Relaxed point defects in Pb2SnMgCa2Te6 (C2/m)

Each is one defect in a periodic cell, named by the atoms that it adds and removes. Nearby atoms may have rearranged, and its site needn't be the most stable one. Unless it was free, the lattice is the bulk crystal's, which may come from another functional.

One interstitial H atom (Ca8HMg4Pb8Sn4Te24, charge +1), loosely relaxed in r2SCAN+rVV10:
49
Lattice="-6.4808 -6.7183 7.3768 -6.4808 6.7183 7.3768 -9.0401 -6.7183 -7.347" pbc="T T T"
H -9.293 -6.666 -5.21
Ca -6.45 -4.437 -3.636
Mg -10.651 -6.723 -3.398
Te -9.11 -4.632 -1.976
Te -12.969 -2.129 -1.958
Te -5.219 -2.107 -1.946
Te -13 -6.723 -1.805
Pb -11.649 -9.002 0.03
Pb -11.646 -4.436 0.028
Pb -7.755 -2.294 0.027
Sn -3.855 0.001 0.009
Te -14.111 0.003 1.79
Te -10.376 -6.718 1.874
Te -6.558 0.002 1.89
Te -14.185 -8.822 1.988
Te -14.185 -4.603 1.981
Te -6.438 -4.588 1.952
Te -10.334 -2.11 1.96
Te -2.523 -2.093 1.96
Mg -12.804 -6.717 3.597
Mg -9.084 0.004 3.638
Ca -16.824 -8.981 3.686
Ca -16.822 -4.458 3.684
Ca -9.071 -4.474 3.682
Ca -12.934 -2.283 3.742
Ca -5.183 -2.238 3.658
Ca -5.18 2.235 3.658
Te -19.449 -4.603 5.415
Te -11.7 -4.621 5.427
Te -15.59 -2.102 5.405
Te -7.817 -2.13 5.41
Te -7.817 2.121 5.409
Te -15.486 -6.722 5.475
Te -7.718 -6.719 5.484
Te -11.576 -0.005 5.48
Sn -17.918 -6.718 7.162
Pb -6.485 -4.353 7.261
Pb -6.488 4.358 7.269
Pb -14.235 -4.424 7.402
Pb -10.371 -2.284 7.38
Sn -14.21 0 7.35
Sn -6.578 0 7.449
Pb -10.373 2.284 7.379
Te -16.812 -4.592 9.334
Te -9.001 -4.619 9.335
Te -12.917 -2.122 9.332
Te -9.162 0.003 9.286
Ca -15.551 -2.243 11.062
Mg -11.693 -0.001 11.068

One interstitial H atom (Ca8HMg4Pb8Sn4Te24, charge -1), loosely relaxed in r2SCAN+rVV10:
49
Lattice="-6.4808 -6.7183 7.3768 -6.4808 6.7183 7.3768 -9.0401 -6.7183 -7.347" pbc="T T T"
Mg -10.367 -6.673 -3.678
Ca -6.499 -4.493 -3.636
Te -5.173 -2.136 -1.988
Te -9.107 -4.588 -1.944
Te -12.961 -2.124 -1.943
Te -12.832 -6.756 -1.849
Sn -15.512 -6.675 0.027
Pb -11.621 -4.405 -0.012
Pb -7.713 -2.371 -0.016
Sn -11.686 -0.01 0.036
Pb -11.518 -8.963 0.131
Te -10.265 -2.121 1.942
Te -2.55 -2.1 1.929
Te -14.259 0.011 1.871
Te -6.509 0.018 1.865
Te -14.19 -8.854 1.953
Te -6.41 -4.567 1.986
Te -14.221 -4.543 1.951
Te -10.679 -6.549 2.123
Ca -16.799 -8.974 3.716
Ca -16.834 -4.492 3.676
Ca -9.04 -4.427 3.721
Ca -12.897 -2.228 3.661
Ca -5.158 -2.241 3.667
Ca -5.132 2.173 3.725
Mg -13.078 -6.699 3.78
Mg -9.136 -0.027 3.784
Te -15.58 -2.118 5.247
Te -7.713 -6.732 5.413
Te -7.754 -2.109 5.409
Te -11.543 -0.023 5.448
Te -7.811 2.153 5.374
Te -15.454 -6.697 5.506
Te -19.411 -4.552 5.478
Te -11.721 -4.539 5.473
Pb -6.485 -4.455 7.345
Pb -10.338 -2.245 7.327
Pb -6.513 4.445 7.327
Sn -10.392 -6.726 7.372
Pb -14.274 -4.418 7.43
Pb -10.415 2.248 7.356
Sn -14.594 -0.547 7.692
H -15.503 -2.085 8.4
Te -9.011 -4.597 9.317
Te -9.073 0.008 9.26
Te -16.843 -4.695 9.39
Te -12.648 -2.107 9.452
Ca -15.523 -2.225 10.841
Mg -11.611 0.096 11.108

One interstitial H atom (Ca8HMg4Pb8Sn4Te24, atomic moments summing to 0.5 μB), loosely relaxed in r2SCAN+rVV10:
49
Lattice="-6.4808 -6.7183 7.3768 -6.4808 6.7183 7.3768 -9.0401 -6.7183 -7.347" pbc="T T T"
H -9.254 -6.699 -4.753
Ca -6.446 -4.467 -3.692
Mg -10.637 -6.723 -3.43
Te -9.093 -4.6 -1.972
Te -12.97 -2.127 -1.958
Te -5.196 -2.139 -1.972
Te -12.983 -6.719 -1.832
Pb -11.641 -9.009 0.014
Pb -11.642 -4.425 0.011
Pb -7.751 -2.273 -0.034
Sn -3.88 0 0.015
Te -14.075 0.005 1.732
Te -14.196 -8.847 1.946
Te -10.419 -6.714 1.89
Te -14.197 -4.583 1.946
Te -6.438 -4.592 1.941
Te -10.294 -2.114 1.948
Te -2.57 -2.139 1.926
Te -6.525 0.004 1.881
Ca -16.82 -8.964 3.688
Mg -12.901 -6.719 3.655
Ca -16.819 -4.471 3.688
Ca -9.06 -4.48 3.669
Ca -12.926 -2.253 3.683
Ca -5.193 -2.25 3.658
Mg -9.059 0.001 3.671
Ca -5.193 2.252 3.658
Te -15.376 -6.72 5.395
Te -19.452 -4.6 5.418
Te -11.677 -4.591 5.405
Te -15.572 -2.126 5.406
Te -7.822 -2.126 5.396
Te -7.825 2.118 5.394
Te -7.714 -6.721 5.455
Te -11.608 -0.005 5.458
Sn -18.031 -6.717 7.332
Pb -14.232 -4.446 7.344
Pb -6.495 -4.417 7.325
Sn -14.215 0.001 7.333
Pb -6.495 4.42 7.328
Pb -10.372 -2.297 7.378
Sn -6.583 0 7.426
Pb -10.374 2.295 7.375
Te -16.779 -4.59 9.322
Te -9.054 -4.568 9.301
Te -12.917 -2.116 9.318
Te -9.147 0.005 9.278
Ca -15.541 -2.236 11.045
Mg -11.697 0 11.069
